Relaxed surfaces of La3BiO6 (Ibca)

Miller indices refer to the conventional cell with roughly a = 11.4 Å, b = 11.4 Å, c = 11.4 Å. A slab's termination, or an adsorbate's site, needn't be the most stable one. Unless it was free, the lattice is the bulk crystal's, which may come from another functional.

A (111) slab (16 Bi, 48 La and 96 O atoms), relaxed in r2SCAN:
160
Lattice="15.9662 0 0 7.9746 13.878 0 0 0 27.7213" pbc="T T F"
O 9.594 12.574 7.828
O 15.969 2.322 7.977
O 21.966 12.841 7.989
O 12.162 2.461 8.171
O 4.18 2.114 8.526
O 7.838 2.472 8.494
O 20.182 9.349 8.499
La 15.982 0.035 8.648
O 10.28 5.507 8.607
O 13.871 5.633 8.627
O 6.156 6.041 8.631
O 7.609 9.218 8.685
O 13.82 13.204 8.716
Bi 12.291 0.185 8.751
La 10.089 3.262 8.816
La 1.951 3.175 8.869
La 5.878 3.688 8.857
Bi 8.193 7.16 8.866
La 9.641 10.659 8.929
La 14.151 3.344 8.992
La 11.97 6.916 9.045
Bi 3.843 0.02 9.108
La 7.989 0.156 9.062
La 4.11 7.142 9.09
La 21.893 10.797 9.124
O 16.256 11.624 9.063
Bi 15.625 6.776 9.231
La 14.032 10.848 9.242
La 18.217 10.352 9.279
O 14.013 8.461 9.467
O 17.879 8.046 9.615
O 10.194 8.367 9.685
O 10.119 0.955 9.848
O 16.306 4.625 9.844
O 3.632 4.75 9.877
O 11.764 11.218 9.868
O 1.706 1.263 10.037
O 19.845 11.988 9.974
O 13.763 0.962 10.058
O 8.061 11.858 10.22
O 7.934 6.926 10.992
O 6.21 3.576 11.135
O 10.009 3.666 11.209
O 4.267 0.137 11.302
O 7.691 0.218 11.4
O 12.122 6.763 11.388
O 15.668 6.98 11.392
O 4.229 7.362 11.399
O 13.709 3.787 11.481
O 21.832 10.298 11.586
O 14.23 10.744 11.577
O 17.98 10.288 11.694
Bi 4.157 4.857 12.005
La 10.044 7.927 12.032
La 17.92 7.859 12.011
La 13.757 8.364 12.035
La 9.788 1.368 12.082
La 15.893 4.641 12.208
La 8.025 4.772 12.22
La 11.953 11.683 12.172
Bi 16.31 11.822 12.181
La 2.134 1.103 12.322
La 5.933 1.549 12.304
La 20.013 11.65 12.302
La 13.957 1.467 12.401
Bi 11.8 4.471 12.423
La 6.272 8.098 12.429
Bi 7.711 11.528 12.372
O 16.122 2.346 12.64
O 9.87 12.662 12.83
O 3.846 2.759 12.924
O 18.109 5.537 12.877
O 11.714 9.399 12.903
O 21.921 13.001 12.87
O 11.768 2.23 13.127
O 8.33 9.254 13.08
O 18.154 13.063 13.074
O 8.04 2.588 13.428
O 6.307 5.878 13.386
O 9.707 5.982 13.402
O 14.268 8.099 14.319
O 17.668 8.203 14.335
O 15.935 11.493 14.294
O 5.821 1.018 14.647
O 15.644 4.827 14.641
O 12.207 11.851 14.594
O 12.261 4.681 14.818
O 5.865 8.544 14.844
O 20.129 11.322 14.798
O 2.054 1.08 14.851
O 14.105 1.419 14.891
O 7.853 11.735 15.082
Bi 16.264 2.553 15.349
La 17.702 5.983 15.292
Bi 12.174 9.61 15.298
La 10.018 12.614 15.32
La 3.962 2.431 15.42
La 18.041 12.532 15.417
La 21.841 12.978 15.4
Bi 7.665 2.259 15.54
La 12.022 2.397 15.549
La 15.95 9.309 15.501
La 8.081 9.44 15.513
La 14.187 12.712 15.639
La 10.218 5.717 15.686
La 6.055 6.222 15.711
La 13.931 6.154 15.689
Bi 19.818 9.224 15.716
O 5.994 3.792 16.027
O 9.745 3.337 16.144
O 18.11 3.783 16.135
O 10.265 10.294 16.24
O 19.746 6.719 16.322
O 8.306 7.101 16.329
O 11.853 7.318 16.334
O 16.284 13.862 16.321
O 11.734 0.066 16.419
O 13.966 10.415 16.513
O 17.765 10.505 16.586
O 16.041 7.155 16.73
O 15.914 2.222 17.502
O 4.13 2.092 17.747
O 22.269 12.818 17.684
O 10.212 13.119 17.664
O 20.342 9.331 17.844
O 12.211 2.863 17.853
O 7.669 9.456 17.878
O 13.856 13.126 17.873
O 13.781 5.714 18.037
O 6.096 6.035 18.106
O 9.962 5.62 18.255
La 5.757 3.728 18.442
La 9.943 3.233 18.479
Bi 8.35 7.304 18.491
Bi 12.157 0.182 18.613
La 2.082 3.283 18.597
La 19.865 6.939 18.631
La 8.011 0.047 18.659
O 7.719 2.457 18.658
La 12.004 7.165 18.676
La 9.824 10.737 18.729
La 14.334 3.422 18.792
Bi 15.782 6.921 18.856
La 18.096 10.392 18.864
La 13.886 10.819 18.905
La 22.024 10.906 18.852
Bi 3.709 0.018 18.971
O 10.155 0.877 19.005
O 16.366 4.863 19.037
La 15.984 0.168 19.074
O 17.819 8.04 19.09
O 10.104 8.448 19.094
O 13.695 8.574 19.114
O 3.793 4.732 19.223
O 16.137 11.609 19.227
O 19.795 11.967 19.195
O 11.813 11.62 19.551
O 2.009 1.24 19.732
O 8.005 11.759 19.744
O 14.38 1.507 19.893

A (011) slab (8 Bi, 24 La and 48 O atoms), relaxed in r2SCAN with the first 33 atoms held:
80
Lattice="9.7953 0 0 -3.296 9.2241 0 0 0 30.2427" pbc="T T F"
O -0.615 2.514 12.061
La 4.833 0.046 12.176
La 8.082 4.658 12.176
O 6.985 6.802 12.291
La 1.731 2.231 12.387
O 4.229 2.413 12.387
O 7.27 0.137 12.529
La -1.537 7.985 13.94
O 6.988 3.487 14.032
O 4.251 5.987 14.048
O -0.581 5.669 14.117
Bi 8.279 1.478 14.178
O 2.115 3.769 14.238
Bi 1.733 6.09 14.178
O 0.809 0.939 14.324
O 0.789 8.426 14.308
La 4.618 3.648 14.416
O 7.355 0.077 15.827
La 7.895 4.79 15.969
O -2.57 7.204 15.969
O 3.932 2.051 16.065
La 1.544 2.363 16.18
La 4.793 6.975 16.18
O -0.845 2.675 16.295
O 2.361 6.747 16.39
La 1.692 9.161 16.39
O 5.527 4.65 16.532
La 8.265 1.078 17.944
O 2.278 3.787 18.035
O 0.973 0.957 18.121
O -0.997 5.524 18.052
Bi 4.604 3.248 18.182
Bi -1.942 7.86 18.182
O 0.829 4.581 7.984
La 4.602 0.269 8.091
O 4.038 2.539 8.053
O 7.097 6.51 8.204
La 1.573 2.425 8.285
La 4.894 7.034 8.316
La -1.428 4.548 8.44
O 2.576 7.564 8.351
O -0.735 2.213 8.54
O 2.462 0.036 8.664
La 1.781 5.768 9.8
O 5.52 1.002 10.036
O 4.258 5.682 10.006
O 5.531 8.397 9.987
Bi 4.652 3.226 10.145
Bi -1.874 7.819 10.071
O 7.004 3.659 10.237
O 2.172 3.366 10.295
O -0.602 5.839 10.269
La 7.932 1.382 10.394
O -0.881 9.187 11.847
O 2.146 6.903 11.946
La 4.639 7.102 11.991
O 0.322 8.262 18.244
O 5.874 1.228 18.307
O 5.273 7.969 18.308
La 1.314 5.966 18.385
O 5.692 4.613 19.837
La 1.458 2.425 19.943
O 8.713 2.189 20.152
O 3.82 2.424 20.18
La 8.063 4.668 20.223
O 2.451 7.072 20.234
La 4.476 0.102 20.364
O -2.354 6.959 20.432
La 4.928 6.949 20.451
O 0.765 4.728 20.565
O 2.117 0.695 21.28
O 6.113 1.153 21.718
La 5.071 3.515 21.842
O 5.589 8.718 21.852
Bi 1.744 6.017 21.996
O 0.348 7.678 22.002
Bi 8.099 1.551 22.113
O 3.958 5.497 22.09
O 7.276 3.856 22.215
La -1.891 8.185 22.271

A (101) slab (8 Bi, 24 La and 48 O atoms), relaxed in r2SCAN with the first 33 atoms held:
80
Lattice="9.7953 0 0 3.2821 9.229 0 0 0 30.2109" pbc="T T F"
O 4.276 1.302 12.142
La 4.664 3.655 12.059
La 11.203 8.269 12.059
O 5.586 5.979 12.217
O 8.835 7.711 12.217
Bi 1.759 1.241 12.297
O 12.106 6.828 13.732
La 8.283 2.389 13.822
O 8.921 4.819 13.805
O 5.669 8.877 13.966
La 11.358 4.559 14.06
La 8.101 9.173 14.06
O 7.251 0.241 14.153
O 3.999 4.298 14.314
La 4.636 6.728 14.297
O 0.814 2.29 14.388
Bi 11.161 7.877 15.823
O 4.085 1.407 15.902
O 7.334 3.139 15.903
O 8.643 7.815 15.977
La 1.717 0.849 16.061
La 8.256 5.463 16.061
O 5.91 5.886 16.144
O 10.754 5.553 16.218
O 3.68 8.034 16.219
Bi 5.008 3.535 16.298
O 10.457 2.182 17.733
La 4.994 0.068 17.824
O 10.779 9.083 17.807
O 3.718 4.66 17.968
La 8.069 2.238 18.061
La 4.812 6.852 18.061
O 5.906 9.044 18.155
Bi 4.605 3.381 7.973
O 4.149 7.844 8.006
La 1.771 0.899 8.213
O 2.209 3.156 8.176
La 8.315 5.44 8.18
O 10.429 6.2 8.154
O 6.788 3.637 8.414
Bi 11.751 8.138 8.402
O 9.397 1.171 8.532
O 4.433 1.428 8.624
O 7.242 6.92 9.459
La 1.711 4.708 9.73
O 4.265 4.487 9.772
O 7.063 0 10.008
La 7.989 2.219 9.961
La 4.921 6.886 9.977
O 9.122 4.436 10.112
O 12.288 7.065 10.231
La 7.999 9.049 10.295
O 2.185 0.008 10.365
O 9.223 1.079 11.944
O 2.165 3.635 11.904
Bi 7.902 5.499 11.899
O 7.025 3.311 12.023
La 11.106 4.384 18.271
O 8.676 4.572 18.251
O 5.645 2.309 18.395
Bi 1.403 0.816 19.844
O 8.715 8.254 19.944
O 5.89 5.696 19.987
O 3.781 7.908 19.976
La 4.611 3.639 20.126
La 11.168 8.252 20.078
O 8.705 1.333 20.234
O 10.755 5.865 20.242
O 2.259 3.146 20.291
Bi 8.244 5.773 20.496
O 2.509 0.095 21.601
O 5.664 2.181 21.673
La 5.099 6.966 21.787
O 8.918 4.121 21.854
La 11.328 4.501 21.922
O 3.686 5.141 22.007
La 8.145 9.099 21.977
La 7.813 2.029 22.16
O 10.523 9.006 22.226
O 7.381 6.88 22.254

A (110) slab (8 Bi, 24 La and 48 O atoms), relaxed in r2SCAN with the first 33 atoms held:
80
Lattice="9.7953 0 0 -3.2172 9.2519 0 0 0 30.1234" pbc="T T F"
La 8.355 1.437 12.021
La 1.849 6.063 12.021
O 5.526 8.314 12.074
O 7.446 3.771 12.215
O 4.175 5.524 12.219
La -1.77 8.223 12.231
O 0.899 4.64 13.714
Bi 4.694 0.145 13.78
O 4.022 2.576 13.805
O 7.36 6.595 13.92
La 1.634 2.32 14.017
La 4.923 6.946 14.017
O 2.486 7.297 14.115
O 9.041 2.064 14.23
O 2.369 0.001 14.32
Bi -1.426 4.496 14.254
O 5.618 0.87 15.819
La 1.822 5.669 15.803
O 5.671 8.369 15.815
La 4.708 3.204 16.013
O 4.32 5.578 15.96
La -1.798 7.829 16.013
O 7.079 3.617 16.065
La 7.985 1.287 16.223
O 2.205 3.296 16.206
O -0.525 5.809 16.211
O -0.765 9.194 17.706
O 2.209 6.922 17.796
Bi 4.727 7.086 17.772
O -0.491 2.449 17.911
La 4.884 0.01 18.009
La 8.173 4.636 18.009
O 7.041 6.822 18.106
O -0.958 5.572 7.929
La 8.397 1.009 7.98
O 2.506 3.829 7.965
La 4.657 3.167 8.147
O 6.124 1.349 8.224
La -1.778 7.793 8.161
O 1.027 0.913 8.261
La 1.339 5.858 8.308
O 0.452 8.08 8.398
O 5.473 8.121 8.408
O 5.694 4.502 9.641
Bi 1.504 2.425 9.717
O 8.733 2.282 9.797
O 2.836 7.046 9.927
La 1.738 9.207 9.945
O 3.817 2.151 10.036
La 8.143 4.642 9.989
O 0.702 4.901 10.289
Bi 5.066 6.842 10.281
O -2.182 6.971 10.258
O 1.067 1.323 11.829
La 5.095 3.336 11.833
O 0.613 8.118 11.838
O 5.999 1.048 11.972
Bi 1.828 2.198 18.235
O 4.428 2.378 18.245
O 7.321 0.062 18.272
O 4.236 5.927 19.788
La -1.597 8.03 19.766
O 7.225 3.46 19.984
O -0.694 5.695 20.013
La 1.769 6.045 19.991
O 1.135 1.104 20.143
La 8.425 1.16 20.159
O 2.264 3.733 20.193
O 0.844 8.42 20.211
La 4.792 3.559 20.329
O 6.223 8.274 20.888
O 6.742 0.139 21.459
O 3.967 1.829 21.732
Bi 8.025 4.532 21.656
La 1.708 2.375 21.869
O -0.583 2.732 21.921
La 4.728 6.952 21.854
O 5.843 4.904 22.04
O 2.415 6.763 22.04
Bi 1.622 9.005 22.095
